Relaxed structures from a DFT study of the reaction CCHCHCHCCHCHC* → CHCHCHC* + CCHCHC* on Rh(111) precovered with 3.0 I per nm²

They can include metastable forms and reference structures, such as a clean host or a free molecule. Learned potentials proposed many of the starting structures, and made any amorphous part.

A slab (I3Rh64), relaxed in rev-vdW-DF2 with the first 32 atoms held:
67
Lattice="10.7803 0 0 -5.3901 9.336 0 0 0 25" pbc="T T F"
Rh 0 1.556 6
Rh 2.695 1.556 6
Rh 5.39 1.556 6
Rh 8.085 1.556 6
Rh -1.347 3.89 6
Rh 1.347 3.89 6
Rh 4.043 3.89 6
Rh 6.738 3.89 6
Rh -2.695 6.224 6
Rh 0 6.224 6
Rh 2.695 6.224 6
Rh 5.39 6.224 6
Rh -4.043 8.558 6
Rh -1.348 8.558 6
Rh 1.348 8.558 6
Rh 4.043 8.558 6
Rh 1.347 0.778 8.2
Rh 4.043 0.778 8.2
Rh 6.738 0.778 8.2
Rh 9.433 0.778 8.2
Rh 0 3.112 8.2
Rh 2.695 3.112 8.2
Rh 5.39 3.112 8.2
Rh 8.085 3.112 8.2
Rh -1.347 5.446 8.2
Rh 1.347 5.446 8.2
Rh 4.043 5.446 8.2
Rh 6.738 5.446 8.2
Rh -2.695 7.78 8.2
Rh 0 7.78 8.2
Rh 2.695 7.78 8.2
Rh 5.39 7.78 8.2
Rh 0.005 0.001 10.37
Rh 2.693 0.002 10.365
Rh 8.082 0.002 10.354
Rh -1.35 2.344 10.367
Rh 1.349 2.344 10.368
Rh 4.038 2.344 10.377
Rh 6.733 2.341 10.355
Rh -2.694 4.679 10.39
Rh -0.005 4.67 10.368
Rh 2.689 4.666 10.383
Rh 5.384 4.673 10.368
Rh -1.344 7.003 10.378
Rh 1.345 6.99 10.39
Rh 4.037 6.995 10.365
Rh 6.737 7 10.382
Rh -0.011 9.331 10.372
Rh -0.015 1.543 12.513
Rh 2.695 1.572 12.525
Rh 5.4 1.554 12.521
Rh 8.069 1.55 12.521
Rh 6.744 3.86 12.527
Rh 5.403 6.24 12.542
Rh 1.348 8.584 12.525
Rh 4.017 8.598 12.521
Rh 4.054 3.838 12.568
Rh -1.386 3.866 12.571
Rh 1.348 3.861 12.573
Rh -2.715 6.201 12.555
Rh 0.009 6.24 12.577
Rh 2.672 6.271 12.559
Rh -4.096 8.599 12.556
Rh -1.309 8.595 12.563
I -0.034 4.597 14.736
I 4.082 5.455 14.704
I -2.728 7.863 14.699
